Relaxed surfaces of Si18V18As17Te (Cmm2)

Miller indices refer to the conventional cell with roughly a = 4.8 Å, b = 14.4 Å, c = 22.4 Å. A slab's termination, or an adsorbate's site, needn't be the most stable one. Unless it was free, the lattice is the bulk crystal's, which may come from another functional.

A (001) slab (17 As, 18 Si, 1 Te and 18 V atoms), relaxed in RPBE with the first 30 atoms held:
54
Lattice="4.8581 0 0 2.429 7.2869 0 0 0 35.506" pbc="T T F"
Te 0 0 5.704
As 2.429 2.436 6.158
As 4.858 4.851 6.158
V 2.429 0 7.109
V 4.858 2.464 7.144
V 2.429 4.823 7.144
Si 1.213 1.213 9.001
Si 3.645 1.213 9.001
Si 1.215 3.643 9.021
Si 3.644 3.643 9.021
Si 3.642 6.074 9.001
Si 6.074 6.074 9.001
V 0 0 10.912
V 2.429 2.43 10.917
V 4.858 4.857 10.917
As 2.429 0 11.922
As 4.858 2.43 11.922
As 2.429 4.857 11.922
As 0 0 13.645
As 2.429 2.429 13.648
As 4.858 4.858 13.648
V 2.429 0 14.646
V 4.858 2.429 14.646
V 2.429 4.858 14.646
Si 1.214 1.214 16.548
Si 3.644 1.214 16.548
Si 1.215 3.643 16.548
Si 3.644 3.643 16.548
Si 3.643 6.073 16.548
Si 6.073 6.073 16.548
V 0 0 18.448
V 2.429 2.429 18.45
V 4.858 4.858 18.45
As 2.429 0 19.455
As 4.858 2.429 19.455
As 2.429 4.858 19.455
As 0 0 21.177
As 2.429 2.431 21.18
As 4.858 4.856 21.18
V 2.429 0 22.177
V 4.858 2.427 22.178
V 2.429 4.86 22.178
Si 1.215 1.214 24.083
Si 3.644 1.214 24.083
Si 1.215 3.643 24.083
Si 3.644 3.643 24.083
Si 3.644 6.073 24.083
Si 6.073 6.073 24.083
V 0 0 25.959
V 2.429 2.429 25.959
V 4.858 4.858 25.959
As 2.429 0 26.951
As 4.858 2.429 26.95
As 2.429 4.858 26.95

A (001) slab with H added as an adsorbate (34 As, 1 H, 36 Si, 2 Te and 36 V atoms), relaxed in RPBE with the first 60 atoms held:
109
Lattice="2.429 7.2869 0 -9.7162 0 0 0 0 35.506" pbc="T T F"
As -7.287 0 6.051
As -2.429 0 6.051
As -4.858 2.429 6.053
As 0 2.429 6.053
As -7.287 4.858 6.053
As -2.429 4.858 6.053
V -4.858 0 7.044
V 0 0 7.044
V -7.287 2.428 7.043
V -2.429 2.428 7.043
V -4.858 4.859 7.043
V 0 4.859 7.043
Si -8.502 1.215 8.921
Si -6.073 1.215 8.921
Si -3.643 1.215 8.921
Si -1.215 1.215 8.921
Si -6.073 3.643 8.92
Si -3.644 3.643 8.92
Si -1.215 3.643 8.92
Si 1.215 3.643 8.92
Si -6.073 6.072 8.921
Si -3.644 6.072 8.921
Si -1.214 6.072 8.921
Si 1.214 6.072 8.921
V -7.287 0 10.826
V -2.429 0 10.826
V -4.858 2.431 10.825
V 0 2.431 10.825
V -7.287 4.856 10.825
V -2.429 4.856 10.825
As -4.858 0 11.831
As 0 0 11.831
As -7.287 2.43 11.832
As -2.429 2.43 11.832
As -4.858 4.857 11.832
As 0 4.857 11.832
As -7.287 0 13.558
As -2.429 0 13.558
As -4.858 2.429 13.557
As 0 2.429 13.557
As -7.287 4.858 13.557
As -2.429 4.858 13.557
V -4.858 0 14.556
V 0 0 14.556
V -7.287 2.429 14.556
V -2.429 2.429 14.556
V -4.858 4.858 14.556
V 0 4.858 14.556
Si -8.502 1.214 16.458
Si -6.073 1.214 16.458
Si -3.644 1.214 16.458
Si -1.214 1.214 16.458
Si -6.073 3.643 16.458
Si -3.644 3.643 16.458
Si -1.215 3.643 16.458
Si 1.215 3.643 16.458
Si -6.073 6.073 16.458
Si -3.643 6.073 16.458
Si -1.215 6.073 16.458
Si 1.215 6.073 16.458
V -7.287 0.001 18.358
V -2.429 0 18.358
V -4.858 2.429 18.359
V 0 2.429 18.359
V -7.287 4.859 18.358
V -2.429 4.858 18.358
As -4.858 -0.001 19.367
As 0.001 0.001 19.367
As -7.287 2.43 19.366
As -2.429 2.429 19.367
As -4.858 4.858 19.367
As 0 4.858 19.368
As -7.287 0.002 21.079
As -2.428 0.001 21.083
As -4.858 2.429 21.083
As 0 2.43 21.088
As -7.288 4.859 21.082
As -2.427 4.858 21.083
V -4.858 0 22.077
V 0 0 22.077
V -7.287 2.431 22.083
V -2.43 2.429 22.083
V -4.857 4.861 22.077
V 0.001 4.861 22.087
Si -8.504 1.217 23.993
Si -6.072 1.215 23.989
Si -3.643 1.211 23.992
Si -1.212 1.213 23.994
Si -6.074 3.646 23.974
Si -3.641 3.642 23.974
Si -1.214 3.64 23.979
Si 1.215 3.644 23.98
Si -6.074 6.081 23.993
Si -3.64 6.077 23.996
Si -1.216 6.073 24
Si 1.217 6.077 23.996
V 0.001 2.459 25.844
V -7.288 0.03 25.884
V -2.429 0.005 25.871
V -4.858 2.44 25.854
V -7.303 4.823 25.87
V -2.413 4.817 25.869
As -4.86 4.875 26.839
As 0.003 4.861 26.845
As -7.271 2.436 26.863
As -2.443 2.433 26.855
Te -0.001 0.011 27.299
Te -2.43 7.28 27.299
H -4.858 4.815 28.372

A (001) slab with H added as an adsorbate (34 As, 1 H, 36 Si, 2 Te and 36 V atoms), relaxed in RPBE with the first 60 atoms held:
109
Lattice="2.429 7.2869 0 -9.7162 0 0 0 0 35.506" pbc="T T F"
Te -4.858 0 5.704
Te 0 0 5.704
As -7.287 2.436 6.158
As -2.429 2.436 6.158
As -4.858 4.851 6.158
As 0 4.851 6.158
V -7.287 0 7.109
V -2.429 0 7.109
V -4.858 2.464 7.144
V 0 2.464 7.144
V -7.287 4.823 7.144
V -2.429 4.823 7.144
Si -8.503 1.213 9.001
Si -6.071 1.213 9.001
Si -3.645 1.213 9.001
Si -1.213 1.213 9.001
Si -6.073 3.643 9.021
Si -3.644 3.643 9.021
Si -1.215 3.643 9.021
Si 1.215 3.643 9.021
Si -6.074 6.074 9.001
Si -3.642 6.074 9.001
Si -1.216 6.074 9.001
Si 1.216 6.074 9.001
V -4.858 0 10.912
V 0 0 10.912
V -7.287 2.43 10.917
V -2.429 2.43 10.917
V -4.858 4.857 10.917
V 0 4.857 10.917
As -7.287 0 11.922
As -2.429 0 11.922
As -4.858 2.43 11.922
As 0 2.43 11.922
As -7.287 4.857 11.922
As -2.429 4.857 11.922
As -4.858 0 13.645
As 0 0 13.645
As -7.287 2.429 13.648
As -2.429 2.429 13.648
As -4.858 4.858 13.648
As 0 4.858 13.648
V -7.287 0 14.646
V -2.429 0 14.646
V -4.858 2.429 14.646
V 0 2.429 14.646
V -7.287 4.858 14.646
V -2.429 4.858 14.646
Si -8.502 1.214 16.548
Si -6.073 1.214 16.548
Si -3.644 1.214 16.548
Si -1.214 1.214 16.548
Si -6.073 3.643 16.548
Si -3.644 3.643 16.548
Si -1.215 3.643 16.548
Si 1.215 3.643 16.548
Si -6.073 6.073 16.548
Si -3.643 6.073 16.548
Si -1.215 6.073 16.548
Si 1.215 6.073 16.548
V -4.858 0 18.448
V 0 0 18.448
V -7.287 2.429 18.448
V -2.429 2.429 18.449
V -4.858 4.857 18.448
V 0 4.858 18.449
As -7.287 0 19.453
As -2.429 0 19.454
As -4.858 2.428 19.453
As 0 2.429 19.454
As -7.287 4.859 19.453
As -2.429 4.858 19.454
As -4.856 0 21.171
As -0.002 0 21.171
As -7.288 2.43 21.17
As -2.429 2.429 21.176
As -4.858 4.857 21.17
As 0 4.858 21.176
V -7.287 0 22.162
V -2.429 0 22.174
V -4.859 2.43 22.173
V 0 2.427 22.172
V -7.287 4.857 22.173
V -2.429 4.86 22.172
Si -8.503 1.215 24.072
Si -6.072 1.215 24.074
Si -3.643 1.216 24.08
Si -1.215 1.216 24.078
Si -6.073 3.643 24.077
Si -3.642 3.643 24.076
Si -1.215 3.643 24.074
Si 1.213 3.644 24.076
Si -6.073 6.072 24.074
Si -3.642 6.072 24.072
Si -1.214 6.071 24.078
Si 1.214 6.071 24.08
V -2.426 2.437 25.94
V -0.003 4.85 25.94
V -4.837 0.003 25.969
V -7.291 2.447 25.96
V -4.854 4.84 25.96
V 2.408 7.284 25.969
As -7.287 0 26.961
As -2.429 0 26.956
As -4.861 2.428 26.976
As 0.003 2.43 26.959
As -7.284 4.859 26.976
As -2.432 4.857 26.959
H -7.287 0 28.494

A (001) slab with OH added as an adsorbate (34 As, 1 H, 1 O, 36 Si, 2 Te and 36 V atoms), relaxed in RPBE with the first 60 atoms held:
110
Lattice="2.429 7.2869 0 -9.7162 0 0 0 0 35.506" pbc="T T F"
As -7.287 0 6.051
As -2.429 0 6.051
As -4.858 2.429 6.053
As 0 2.429 6.053
As -7.287 4.858 6.053
As -2.429 4.858 6.053
V -4.858 0 7.044
V 0 0 7.044
V -7.287 2.428 7.043
V -2.429 2.428 7.043
V -4.858 4.859 7.043
V 0 4.859 7.043
Si -8.502 1.215 8.921
Si -6.073 1.215 8.921
Si -3.643 1.215 8.921
Si -1.215 1.215 8.921
Si -6.073 3.643 8.92
Si -3.644 3.643 8.92
Si -1.215 3.643 8.92
Si 1.215 3.643 8.92
Si -6.073 6.072 8.921
Si -3.644 6.072 8.921
Si -1.214 6.072 8.921
Si 1.214 6.072 8.921
V -7.287 0 10.826
V -2.429 0 10.826
V -4.858 2.431 10.825
V 0 2.431 10.825
V -7.287 4.856 10.825
V -2.429 4.856 10.825
As -4.858 0 11.831
As 0 0 11.831
As -7.287 2.43 11.832
As -2.429 2.43 11.832
As -4.858 4.857 11.832
As 0 4.857 11.832
As -7.287 0 13.558
As -2.429 0 13.558
As -4.858 2.429 13.557
As 0 2.429 13.557
As -7.287 4.858 13.557
As -2.429 4.858 13.557
V -4.858 0 14.556
V 0 0 14.556
V -7.287 2.429 14.556
V -2.429 2.429 14.556
V -4.858 4.858 14.556
V 0 4.858 14.556
Si -8.502 1.214 16.458
Si -6.073 1.214 16.458
Si -3.644 1.214 16.458
Si -1.214 1.214 16.458
Si -6.073 3.643 16.458
Si -3.644 3.643 16.458
Si -1.215 3.643 16.458
Si 1.215 3.643 16.458
Si -6.073 6.073 16.458
Si -3.643 6.073 16.458
Si -1.215 6.073 16.458
Si 1.215 6.073 16.458
V -2.429 0 18.358
V -4.858 2.429 18.36
V 0 2.429 18.359
V -7.287 4.858 18.359
V -2.429 4.858 18.359
V -4.858 7.286 18.358
As -4.858 0 19.367
As 0 -0.001 19.367
As -7.287 2.428 19.367
As -2.428 2.429 19.366
As -4.858 4.858 19.367
As 0.001 4.858 19.368
As -4.857 2.429 21.087
As 0 2.428 21.084
As -7.285 4.857 21.085
As -2.428 4.856 21.084
As -4.858 7.286 21.082
As 0 7.286 21.081
V 0 0.001 22.08
V -7.286 2.427 22.08
V -2.428 2.427 22.084
V -4.856 4.859 22.088
V 0.002 4.859 22.08
V -2.43 7.285 22.077
Si -8.5 1.211 23.993
Si -6.071 1.211 23.993
Si -3.647 1.213 23.993
Si -1.214 1.213 23.993
Si -8.497 3.639 23.978
Si -6.072 3.637 23.979
Si -3.641 3.641 23.982
Si -1.214 3.643 23.979
Si -6.074 6.071 24.001
Si -3.641 6.074 23.998
Si -1.217 6.078 23.995
Si 1.219 6.074 24.001
V -4.858 2.455 25.847
V -7.286 0.004 25.872
V -2.436 0.031 25.884
V 0.004 2.437 25.856
V -7.264 4.807 25.869
V -2.446 4.823 25.87
As -4.855 4.854 26.842
As 0.008 4.876 26.79
As -7.293 2.422 26.898
As -2.421 2.427 26.868
Te -9.708 0.004 27.298
Te -4.872 0.022 27.304
O -0.016 4.865 28.647
H 0.488 4.082 28.936

A (001) slab with OH added as an adsorbate (34 As, 1 H, 1 O, 36 Si, 2 Te and 36 V atoms), relaxed in RPBE with the first 60 atoms held:
110
Lattice="2.429 7.2869 0 -9.7162 0 0 0 0 35.506" pbc="T T F"
Te -4.858 0 5.704
Te 0 0 5.704
As -7.287 2.436 6.158
As -2.429 2.436 6.158
As -4.858 4.851 6.158
As 0 4.851 6.158
V -7.287 0 7.109
V -2.429 0 7.109
V -4.858 2.464 7.144
V 0 2.464 7.144
V -7.287 4.823 7.144
V -2.429 4.823 7.144
Si -8.503 1.213 9.001
Si -6.071 1.213 9.001
Si -3.645 1.213 9.001
Si -1.213 1.213 9.001
Si -6.073 3.643 9.021
Si -3.644 3.643 9.021
Si -1.215 3.643 9.021
Si 1.215 3.643 9.021
Si -6.074 6.074 9.001
Si -3.642 6.074 9.001
Si -1.216 6.074 9.001
Si 1.216 6.074 9.001
V -4.858 0 10.912
V 0 0 10.912
V -7.287 2.43 10.917
V -2.429 2.43 10.917
V -4.858 4.857 10.917
V 0 4.857 10.917
As -7.287 0 11.922
As -2.429 0 11.922
As -4.858 2.43 11.922
As 0 2.43 11.922
As -7.287 4.857 11.922
As -2.429 4.857 11.922
As -4.858 0 13.645
As 0 0 13.645
As -7.287 2.429 13.648
As -2.429 2.429 13.648
As -4.858 4.858 13.648
As 0 4.858 13.648
V -7.287 0 14.646
V -2.429 0 14.646
V -4.858 2.429 14.646
V 0 2.429 14.646
V -7.287 4.858 14.646
V -2.429 4.858 14.646
Si -8.502 1.214 16.548
Si -6.073 1.214 16.548
Si -3.644 1.214 16.548
Si -1.214 1.214 16.548
Si -6.073 3.643 16.548
Si -3.644 3.643 16.548
Si -1.215 3.643 16.548
Si 1.215 3.643 16.548
Si -6.073 6.073 16.548
Si -3.643 6.073 16.548
Si -1.215 6.073 16.548
Si 1.215 6.073 16.548
V -4.858 0.001 18.45
V 0 0 18.449
V -7.287 2.429 18.449
V -2.429 2.429 18.449
V -4.859 4.858 18.45
V 0 4.859 18.449
As -7.288 0.001 19.455
As -2.429 0.001 19.455
As -4.858 2.429 19.455
As 0 2.43 19.456
As -7.288 4.858 19.455
As -2.429 4.858 19.455
As -4.858 0.001 21.179
As -0.001 0.001 21.174
As -7.287 2.431 21.174
As -2.43 2.429 21.175
As -4.859 4.859 21.178
As -0.001 4.859 21.174
V -7.287 0.004 22.173
V -4.858 2.43 22.177
V 0 2.43 22.168
V -7.289 4.862 22.178
V -2.43 4.857 22.175
V 0 7.285 22.178
Si -8.5 1.216 24.081
Si -6.072 1.216 24.081
Si -3.643 1.215 24.086
Si -1.214 1.216 24.084
Si -6.074 3.647 24.085
Si -3.645 3.646 24.083
Si -1.217 3.645 24.081
Si 1.214 3.644 24.084
Si -6.071 6.075 24.078
Si -3.645 6.074 24.076
Si -1.217 6.073 24.08
Si 1.214 6.073 24.084
V -4.857 4.869 25.942
V -2.432 7.283 25.943
V -7.263 2.432 25.974
V -2.452 2.429 25.977
V -0.011 4.878 25.967
V -7.279 7.267 25.965
As 0.003 2.427 26.926
As -4.861 2.428 26.971
As -7.281 4.87 26.984
As -2.442 4.869 26.968
As -4.851 7.281 26.989
As -0.004 7.28 26.983
O -0.062 2.49 28.773
H 0.585 1.848 29.12
